Relaxed structures: Fm-3m RbCl(100) on P63/mmc InGaO3(10-12)

4 cells of RbCl(100) on 2 of InGaO3(10-12), with [001] along [1-210]; the film is strained by +1.7% and +1.4% in the plane and −0.1% along its normal. The learned potential PET-MAD placed the film on the substrate, for up to three pairs of terminations. DFT then relaxed up to 6 Å on each side of the interface, with the rest of the substrate held and the rest of the film rigid, and the same atoms of each slab alone.

The interface (24 Cl, 28 Ga, 28 In, 84 O and 24 Rb atoms), relaxed in r2SCAN+rVV10:
188
Lattice="6.643 0 0 0 13.3323 0 0 0 50.4" pbc="T T F"
O 1.644 6.358 6.742
O 4.965 6.358 6.742
O 1.664 2.352 7.027
O 4.986 2.352 7.027
O 3.318 10.963 7.514
O 6.639 10.963 7.514
Ga 0.003 2.117 7.688
Ga 3.325 2.117 7.688
In 3.307 5.934 7.786
In 6.628 5.934 7.786
In 1.659 12.188 8.167
In 4.98 12.188 8.167
O -0.001 0.28 8.341
O 3.321 0.28 8.341
Ga 0 9.484 8.634
Ga 3.322 9.484 8.634
O 3.319 7.758 9.208
O 6.641 7.758 9.208
O 0.001 3.117 9.328
O 3.323 3.117 9.328
O 1.665 5.364 9.306
O 4.987 5.364 9.306
O 1.662 10.02 9.391
O 4.983 10.02 9.391
Ga 1.662 3.62 10.128
Ga 4.984 3.62 10.128
O 1.662 12.451 10.315
O 4.983 12.451 10.315
In 0.001 0.505 10.608
In 3.322 0.505 10.608
In 1.659 7.049 10.578
In 4.981 7.049 10.578
O 1.663 1.823 11.018
O 4.984 1.823 11.018
Ga 1.661 10.677 11.17
Ga 4.983 10.677 11.17
O 1.66 4.423 11.906
O 4.982 4.423 11.906
O 0 6.609 11.9
O 3.321 6.609 11.9
O 1.661 8.874 11.864
O 4.982 8.874 11.864
O 0.001 11.049 11.963
O 3.322 11.049 11.963
O 0 0.339 12.794
O 3.322 0.339 12.794
Ga 0 4.827 12.773
Ga 3.322 4.827 12.773
In 1.661 1.701 13.205
In 4.982 1.701 13.205
In 0 8.367 13.205
In 3.322 8.367 13.205
O 0 3.063 13.617
O 3.322 3.063 13.617
Ga 0 11.907 13.638
Ga 3.322 11.907 13.638
O 0 5.655 14.503
O 3.322 5.655 14.503
O 1.661 7.832 14.524
O 4.982 7.832 14.524
O 0 10.143 14.482
O 3.322 10.143 14.482
O 1.661 12.321 14.503
O 4.982 12.321 14.503
O 1.661 1.58 15.389
O 4.982 1.58 15.389
Ga 1.661 6.069 15.368
Ga 4.982 6.069 15.368
In 0 2.942 15.8
In 3.322 2.942 15.8
In 1.661 9.608 15.8
In 4.982 9.608 15.8
O 1.661 4.305 16.212
O 4.982 4.305 16.212
Ga 1.661 13.148 16.233
Ga 4.982 13.148 16.233
O 0 0.23 17.098
O 3.322 0.23 17.098
O 1.661 6.896 17.098
O 4.982 6.896 17.098
O 0 9.074 17.119
O 3.322 9.074 17.119
O 1.661 11.385 17.077
O 4.982 11.385 17.077
O 0 2.821 17.984
O 3.322 2.821 17.984
Ga 0 7.31 17.963
Ga 3.322 7.31 17.963
In 1.661 4.184 18.395
In 4.982 4.184 18.395
In 0 10.85 18.395
In 3.322 10.85 18.395
Ga 0 1.057 18.828
Ga 3.322 1.057 18.828
O 0 5.546 18.807
O 3.322 5.546 18.807
O 3.324 8.145 19.648
O 6.632 8.151 19.645
O 1.661 1.476 19.669
O 4.983 1.487 19.675
O 1.661 10.334 19.722
O 4.982 10.324 19.705
O 0.003 12.609 19.704
O 3.324 12.607 19.704
Ga 1.656 8.534 20.428
Ga 4.978 8.512 20.467
O 1.647 4.077 20.599
O 4.989 4.069 20.613
In 3.325 5.426 20.997
In 6.629 5.429 21.011
In 1.666 12.136 21.026
In 4.989 12.102 21.024
O 1.649 6.794 21.311
Ga 1.665 2.277 21.433
O 4.98 6.801 21.41
Ga 4.978 2.265 21.464
O 4.969 9.354 22.139
O 1.684 0.524 22.224
O 4.971 0.499 22.213
O 1.658 9.265 22.165
O 0.015 2.676 22.313
O 3.308 2.728 22.274
O 0.016 11.505 22.453
O 3.319 11.496 22.458
Ga 3.318 9.73 22.937
Ga 6.63 9.736 22.925
O 3.267 5.555 23.214
O 0.023 5.529 23.277
In 1.647 7.032 23.462
In 0.067 0.121 23.709
In 4.965 6.883 23.699
In 3.392 13.326 23.764
Ga 0.001 3.72 23.924
Ga 3.312 3.771 23.878
O 6.615 8.245 23.995
O 3.312 8.274 24.055
O 4.962 3.333 24.504
O 1.673 3.579 24.642
O 1.713 13.068 24.852
O 5.084 13.271 24.894
Cl 4.674 6.032 26.068
Rb 4.083 1.693 26.988
Rb 1.114 5.236 27.221
Cl 0.981 8.511 27.223
Rb 0.623 12.177 27.236
Rb 4.228 8.925 27.259
Cl 0.637 2.135 27.473
Cl 3.889 11.931 27.591
Cl 4.154 2.091 30.515
Cl 0.952 5.369 30.488
Cl 4.237 8.601 30.536
Rb 0.916 8.728 30.479
Rb 0.842 1.978 30.579
Rb 4.274 5.333 30.621
Cl 0.799 12.007 30.607
Rb 4.132 12.05 30.648
Cl 0.886 2.018 33.83
Rb 4.207 2.018 33.83
Rb 0.886 5.352 33.83
Cl 4.207 5.352 33.83
Cl 0.886 8.685 33.83
Rb 4.207 8.685 33.83
Rb 0.886 12.018 33.83
Cl 4.207 12.018 33.83
Rb 0.886 2.018 37.103
Cl 4.207 2.018 37.103
Cl 0.886 5.352 37.103
Rb 4.207 5.352 37.103
Rb 0.886 8.685 37.103
Cl 4.207 8.685 37.103
Cl 0.886 12.018 37.103
Rb 4.207 12.018 37.103
Cl 0.881 2.018 40.385
Rb 4.219 2.027 40.38
Rb 0.898 5.361 40.38
Cl 4.202 5.351 40.385
Cl 0.881 8.684 40.385
Rb 4.219 8.694 40.38
Rb 0.898 12.027 40.38
Cl 4.202 12.017 40.385
Rb 0.887 2.019 43.635
Cl 4.208 2.017 43.639
Cl 0.886 5.35 43.639
Rb 4.208 5.352 43.635
Rb 0.887 8.685 43.635
Cl 4.208 8.683 43.639
Cl 0.886 12.016 43.639
Rb 4.208 12.018 43.635

The strained slab of Fm-3m RbCl(100) alone (24 Cl and 24 Rb atoms), relaxed in r2SCAN+rVV10:
48
Lattice="6.643 0 0 0 13.3323 0 0 0 30.24" pbc="T T F"
Cl 0.905 8.691 6.948
Cl 0.909 2.035 6.95
Rb 4.235 2.026 6.963
Rb 0.906 5.35 6.964
Cl 4.228 5.355 6.955
Rb 4.224 8.688 6.956
Rb 0.915 12.026 6.959
Cl 4.23 12.023 6.954
Rb 0.903 2.013 10.201
Cl 4.226 2.014 10.195
Cl 0.906 5.349 10.201
Rb 4.23 5.345 10.205
Rb 0.908 8.677 10.202
Cl 4.229 8.68 10.196
Cl 0.908 12.013 10.194
Rb 4.232 12.011 10.202
Cl 0.906 2.012 13.483
Rb 4.228 2.012 13.483
Rb 0.906 5.345 13.483
Cl 4.228 5.345 13.483
Cl 0.906 8.678 13.483
Rb 4.228 8.678 13.483
Rb 0.906 12.011 13.483
Cl 4.228 12.011 13.483
Rb 0.906 2.012 16.756
Cl 4.228 2.012 16.756
Cl 0.906 5.345 16.756
Rb 4.228 5.345 16.756
Rb 0.906 8.678 16.756
Cl 4.228 8.678 16.756
Cl 0.906 12.011 16.756
Rb 4.228 12.011 16.756
Cl 0.901 2.011 20.039
Rb 4.24 2.021 20.034
Cl 4.223 5.344 20.039
Rb 0.918 5.354 20.034
Cl 0.901 8.677 20.039
Rb 4.24 8.687 20.034
Rb 0.918 12.02 20.034
Cl 4.223 12.01 20.039
Rb 0.907 2.013 23.288
Cl 4.228 2.011 23.292
Cl 0.906 5.344 23.292
Rb 4.229 5.346 23.288
Rb 0.907 8.679 23.288
Cl 4.228 8.677 23.292
Cl 0.906 12.01 23.292
Rb 4.229 12.012 23.288
